Trigonal TaPd2P2 from first principles

This crystal was built from ZrPd2P2 (P-3m1; itself a constructed crystal) by replacing Zr by Ta.

Method
r2SCAN: meta-GGA DFT (our DFT code), gave the structure
HSE06: hybrid DFT (our DFT code), relaxed for itself

Computing times, on virtual CPUs of a shared Intel Xeon server
Method | k-points | One run
r2SCAN (our DFT code) | 12×12×6 | 76 s on 1 CPU
LAK (VASP) | 12×12×6 | not given
MS-B86bl (VASP) | 12×12×6 | not given
HSEsol (our DFT code) | 10×10×5 | 67 s on 4 CPUs
HSE06 (our DFT code) | 10×10×5 | 60 s on 4 CPUs
PBEsol+DMFT (w2dynamics) | 14×14×8 | not given
One run is the wall time to compute the 5-atom cell from scratch, at fixed geometry with those k-points, plus any analysis of its bands, orbitals and charges, which differs between methods. DMFT's k-points and times are for primitive cells, which can have fewer atoms, and one run covers its bands and all the iterations of its loop.

The formation energy's elemental references include orthorhombic P. The plasma energy is the unscreened one, from the bands' slopes on the Fermi surface, which was sampled on a fine grid of its own, and not on the k-mesh. It is not the plasmon's energy, which is shifted by transitions between bands. Among metals that have been measured, Drude fits to optical data mostly come within 10% of such values for simple and noble metals. They are up to about 40% lower for transition metals and their compounds, and lower still for strongly correlated ones. The mean over directions is a root mean square. Spin-orbit coupling can matter with Ta: in tests on metals with 5d elements, it lowered the plasma energy by 5% typically and 17% at most. The product ρλ of resistivity and mean free path follows from the Fermi surface alone, which was sampled on a fine grid of its own, and not on the k-mesh. It assumes one mean free path λ for all electrons, and gives neither ρ nor λ by itself. The smaller it is, the less resistivity a thin film's or wire's surfaces add. As a guide to real films it is rough: among metals that have been measured, fits to resistivity against thickness match it for some, and are larger for most, at times tenfold. The mean over directions is a harmonic one. Spin-orbit coupling can matter with Ta: in tests on W and Pt, it raised ρλ by 10 to 25%. HSE06 tends to make a metal's bands too wide and its moments too large, so a GGA is often nearer to measurement.

Structure
The crystal is trigonal (P-3m1). Its primitive cell in POSCAR format:
TaPd2P2
1.0
3.887 0 0
-1.9435 3.3663 0
0 0 6.0007
P Ta Pd
2 1 2
Direct
0.3333 0.6667 0.7671
0.6667 0.3333 0.2329
0 0 0
0.3333 0.6667 0.3421
0.6667 0.3333 0.6579

Properties
Method | Formation energy (eV/atom) | Volume per atom (Å³) | Drude plasma energy (mean over directions), in eV | Resistivity times mean free path, ρλ (mean over directions), in 10⁻¹⁶ Ω m²
r2SCAN | −0.500 | 15.70 | 5.14 | 11.7
HSE06 | −0.593 | 15.59 | n/a | n/a

It has no band gap in r2SCAN, and the states at the Fermi level are mainly Pd d, P p and Ta d. It has none in HSEsol or HSE06 either. Dynamical mean-field theory (PBEsol+DMFT in w2dynamics; U = 5.1 eV and J = 0.7 eV on Pd d; a static U of 2 eV on P p) describes the paramagnet at 600 K. Such results depend on U and J, and some true Mott insulators stay metals. The paramagnet is a Fermi liquid. It has a mass enhancement of 1.0 and no large unscreened d moment.

Stability
At 0 K, PBEsol in our DFT code finds an imaginary vibration in a supercell of 160 atoms, which may only come from too few k-points, though the hybrid HSEsol in our DFT code finds no imaginary vibration at the zone centre.